Relaxed point defects in Zn5Se4S (R3m)

Each is one defect in a periodic cell, named by the atoms that it adds and removes. Nearby atoms may have rearranged, and its site needn't be the most stable one. Unless it was free, the lattice is the bulk crystal's, which may come from another functional.

Zn in place of one Se atom (S7Se27Zn36, charge -1, atomic moments summing to 0.6 μB), relaxed in r2SCAN:
70
Lattice="-7.9344 -6.8714 0 1.9836 -10.3071 0 0 -2.2905 16.1998" pbc="T T T"
Zn -3.971 -13.744 0.012
Zn -5.952 -10.311 0.012
Zn -2.006 -10.317 0.047
Zn 1.973 -10.302 0.009
Zn -0.012 -6.872 0.015
S -5.938 -8.017 0.64
S -5.96 -14.889 0.706
S -3.981 -11.463 0.74
S -0.008 -11.45 0.716
S -1.994 -8.013 0.711
S -3.951 -4.576 0.681
S -0.001 -4.586 0.696
Zn -5.95 -8.015 2.953
Zn -3.949 -4.568 3.021
Zn 0.008 -4.596 3.035
Zn -5.98 -14.905 3.053
Zn -3.978 -11.459 3.088
Zn -0.021 -11.441 3.068
Zn -2.015 -8.004 3.053
Se -5.933 -5.738 3.786
Se 0.018 -2.292 3.788
Se -5.955 -12.619 3.903
Se -1.993 -12.615 3.91
Se -3.987 -9.157 3.898
Se -0.042 -9.154 3.894
Se -1.975 -5.707 3.892
Zn -7.375 -8.679 6.142
Zn -6.036 -6.434 6.155
Zn -2.037 -12.774 6.397
Zn -5.89 -12.704 6.383
Zn -3.932 -9.154 6.387
Zn -0.121 -9.164 6.392
Zn -1.894 -5.474 6.362
Se -4.023 -14.092 7.108
Se -3.827 -6.825 7.145
Se -1.78 -3.158 7.113
Se -5.901 -10.373 7.162
Se -2.067 -10.439 7.186
Se -0.044 -6.826 7.174
Zn -6.158 -17.006 7.397
Zn -3.993 -13.798 9.538
Zn -1.964 -3.373 9.54
Zn -5.951 -10.281 9.605
Zn -2.004 -10.325 9.623
Zn -3.977 -6.854 9.588
Zn -0.002 -6.862 9.616
Zn -6.028 -17.122 9.74
Se -1.96 -14.864 10.422
Se -3.987 -11.496 10.437
Se -1.99 -8.023 10.444
Se -0.006 -4.557 10.445
Se -5.949 -7.997 10.472
Se -5.962 -14.826 10.559
Se -0.051 -11.459 10.56
Zn -1.98 -14.874 12.87
Zn -3.974 -11.462 12.878
Zn -5.934 -8.017 12.902
Zn -1.972 -8.007 12.882
Zn -0.009 -4.56 12.881
Zn -5.95 -14.857 12.97
Zn -0.037 -11.463 12.971
Se -3.944 -9.168 13.733
Se -1.979 -5.717 13.735
Se -3.951 -16.031 13.754
Se -5.959 -12.566 13.769
Se -2.015 -12.614 13.792
Se -0.003 -9.158 13.768
Se 0.003 -2.281 13.756
Zn -3.957 -9.156 16.184
Zn -1.979 -5.71 16.196

Zn in place of one Se atom (S7Se27Zn36, charge -3, atomic moments summing to 0.5 μB), relaxed in r2SCAN:
70
Lattice="-7.9344 -6.8714 0 1.9836 -10.3071 0 0 -2.2905 16.1998" pbc="T T T"
Zn -3.962 -13.732 0.004
Zn -5.937 -10.298 0.02
Zn -7.908 -6.851 0.016
Zn -3.955 -6.851 0.009
Zn 0.01 -6.852 0.002
Zn -1.963 -10.3 0.054
S -3.897 -4.528 0.615
S -5.944 -14.869 0.7
S -3.951 -11.452 0.734
S 0.039 -11.427 0.736
S -5.927 -8.011 0.698
S -1.97 -8.001 0.698
S 0.028 -4.57 0.722
Zn -3.844 -4.482 2.948
Zn -5.951 -14.909 3.064
Zn -3.927 -11.439 3.094
Zn 0.123 -11.368 3.109
Zn -5.969 -7.99 3.07
Zn -1.896 -8.029 3.055
Zn 0.056 -4.452 3.089
Se -5.798 -5.63 3.68
Se -1.925 -5.696 3.844
Se -5.915 -12.595 3.884
Se -1.904 -12.544 3.893
Se -3.943 -9.132 3.878
Se 0.039 -9.117 3.997
Se 0.056 -2.239 4.023
Zn -3.919 -16.001 6.17
Zn -5.886 -12.695 6.344
Zn -4.029 -9.145 6.344
Zn -2.008 -5.737 6.295
Zn -1.946 -12.509 6.376
Zn -5.823 -17.187 6.479
Zn 0.159 -9.14 6.994
Se -3.942 -6.875 7.144
Zn 0.035 -2.237 7.116
Se -3.874 -13.749 7.159
Se -5.872 -10.449 7.212
Se -2.058 -10.251 7.209
Se -0.015 -6.726 7.219
Se -2.069 -3.517 7.215
Zn 1.495 -10.588 8.769
Zn -4.081 -13.83 9.61
Zn -2.08 -10.374 9.637
Zn -5.95 -10.274 9.649
Zn -4.056 -6.948 9.597
Zn -2.107 -3.489 9.649
Zn 0.03 -6.856 9.66
Se -6.013 -15.053 10.374
Se -6.089 -7.983 10.383
Se -2.013 -8.038 10.441
Se -2.069 -14.963 10.496
Se -4.037 -11.532 10.513
Se -0.109 -11.519 10.495
Se -0.037 -4.561 10.482
Zn -5.956 -14.893 12.777
Zn -5.941 -8.015 12.783
Zn -2.012 -14.911 12.922
Zn -3.977 -11.47 12.938
Zn -0.018 -11.462 12.912
Zn -1.992 -8.033 12.874
Zn 0.008 -4.555 12.902
Se -3.994 -16.05 13.75
Se -3.974 -9.165 13.745
Se 0.005 -9.159 13.74
Se -1.966 -5.728 13.734
Se -5.962 -12.623 13.76
Se -1.989 -12.624 13.796
Se 0.016 -2.274 13.758
Zn -1.915 -5.677 16.192

Se in place of one Zn atom (S16Se65Zn79, charge +2), relaxed in r2SCAN:
160
Lattice="-15.8688 0 0 -7.9344 -13.7428 0 -7.9344 4.5809 16.1998" pbc="T T T"
Zn -21.817 -10.312 0.01
Zn -17.849 -10.308 0.008
Zn -13.882 -10.311 0.009
Zn -9.916 -10.312 0.009
Zn -19.834 -6.875 0.03
Zn -15.868 -6.876 0.008
Zn -11.906 -6.877 0.032
Zn -17.849 -3.438 0.01
Zn -13.886 -3.439 0.011
Zn -15.867 -0.003 0.001
Zn -11.902 -0.001 0.011
Zn -7.934 0.004 0.03
Zn -3.963 -0.001 0.009
Zn -7.937 -6.875 0.056
Zn -9.924 -3.433 0.057
Zn -5.95 -3.434 0.055
S -19.833 -11.455 0.693
S -15.866 -11.453 0.698
S -11.898 -11.456 0.695
S -7.932 -11.457 0.695
S -17.85 -8.019 0.698
S -13.886 -8.022 0.698
S -9.921 -8.022 0.699
S -5.95 -8.022 0.697
S -15.868 -4.586 0.695
S -11.904 -4.586 0.699
S -7.936 -4.582 0.707
S -3.965 -4.584 0.698
S -13.883 -1.15 0.693
S -9.917 -1.143 0.7
S -5.949 -1.143 0.699
S -1.981 -1.149 0.695
Zn -23.801 -11.442 3.019
Zn -19.816 -11.443 3.02
Zn -15.867 -11.448 3.03
Zn -11.917 -11.444 3.023
Zn -21.816 -8.014 3.03
Zn -17.849 -8.019 3.03
Zn -13.888 -8.02 3.031
Zn -9.921 -8.014 3.031
Zn -19.837 -4.586 3.031
Zn -15.868 -4.602 3.023
Zn -11.899 -4.587 3.032
Zn -7.933 -4.582 3.044
Zn -17.862 -1.155 3.019
Zn -13.872 -1.155 3.016
Zn -9.912 -1.144 3.032
Zn -5.955 -1.143 3.032
Se -21.814 -12.599 3.854
Se -17.85 -12.601 3.873
Se -13.887 -12.6 3.875
Se -9.92 -12.598 3.86
Se -19.837 -9.162 3.873
Se -15.869 -9.163 3.874
Se -11.901 -9.161 3.874
Se -7.934 -9.162 3.868
Se -17.855 -5.728 3.874
Se -13.882 -5.729 3.873
Se -9.918 -5.729 3.875
Se -5.95 -5.729 3.875
Se -15.867 -2.296 3.86
Se -11.898 -2.294 3.87
Se -7.934 -2.291 3.876
Se -3.969 -2.293 3.872
Zn -19.804 -9.153 6.306
Zn -15.862 -9.166 6.309
Zn -11.924 -9.15 6.308
Zn -23.803 -9.142 6.298
Zn -17.846 -5.758 6.308
Zn -13.88 -5.758 6.308
Zn -21.814 -5.734 6.314
Zn -9.913 -5.732 6.314
Zn -15.868 -2.405 6.277
Zn -19.857 -2.306 6.303
Zn -11.876 -2.307 6.301
Zn -7.931 -2.297 6.315
Zn -17.95 1.199 6.277
Zn -13.783 1.198 6.27
Zn -9.888 1.154 6.307
Zn -5.973 1.154 6.309
Se -15.865 -0.001 7
Se -21.816 -10.296 7.149
Se -25.787 -10.295 7.155
Se -17.845 -10.311 7.164
Se -13.883 -10.311 7.166
Se -23.8 -6.873 7.164
Se -19.835 -6.875 7.167
Se -15.864 -6.878 7.166
Se -11.894 -6.872 7.168
Se -21.822 -3.446 7.164
Se -17.864 -3.448 7.156
Se -13.87 -3.448 7.154
Se -9.911 -3.444 7.163
Se -19.849 -0.011 7.157
Se -11.885 -0.011 7.152
Se -7.933 -0.012 7.167
Zn -25.883 -10.264 9.574
Zn -21.716 -10.267 9.566
Zn -17.824 -10.295 9.602
Zn -13.906 -10.299 9.604
Zn -23.8 -6.868 9.601
Zn -19.823 -6.884 9.606
Zn -15.866 -6.902 9.604
Zn -11.913 -6.885 9.605
Zn -17.842 -3.551 9.575
Zn -13.882 -3.542 9.572
Zn -21.823 -3.448 9.6
Zn -9.904 -3.448 9.599
Zn -19.931 0.043 9.576
Se -15.867 -0.001 9.616
Zn -7.933 0.01 9.606
Zn -11.804 0.05 9.57
Se -25.781 -8.016 10.464
Se -21.823 -8.02 10.461
Se -17.852 -8.02 10.465
Se -13.883 -8.022 10.466
Se -23.799 -4.587 10.456
Se -19.839 -4.586 10.464
Se -15.862 -4.6 10.471
Se -11.89 -4.587 10.462
Se -21.826 -1.162 10.467
Se -17.963 -1.216 10.522
Se -13.776 -1.206 10.514
Se -9.911 -1.161 10.463
Se -19.85 2.289 10.47
Se -11.883 2.29 10.469
Se -7.934 2.284 10.465
Se -15.864 2.402 10.514
Zn -25.793 -8.017 12.923
Zn -21.801 -8.018 12.916
Zn -17.84 -8.025 12.914
Zn -13.885 -8.024 12.915
Zn -23.795 -4.59 12.909
Zn -19.827 -4.599 12.92
Zn -15.862 -4.608 12.931
Zn -11.897 -4.597 12.92
Zn -21.825 -1.144 12.925
Zn -9.904 -1.144 12.92
Zn -19.859 2.3 12.93
Zn -11.874 2.297 12.93
Zn -7.929 2.29 12.915
Zn -13.883 -1.148 13.044
Zn -17.845 -1.149 13.056
Zn -15.865 2.278 13.055
Se -19.83 -9.163 13.75
Se -15.864 -9.168 13.749
Se -25.781 -5.73 13.749
Se -21.814 -5.732 13.749
Se -23.8 -2.3 13.748
Se -27.768 -9.163 13.753
Se -23.798 -9.156 13.751
Se -17.849 -5.734 13.75
Se -13.877 -5.733 13.751
Se -19.844 -2.303 13.756
Se -15.864 -2.313 13.777
Se -11.889 -2.301 13.754
Se -21.821 1.138 13.753
Se -13.863 1.149 13.774
Se -9.91 1.137 13.751
Se -17.87 1.151 13.777
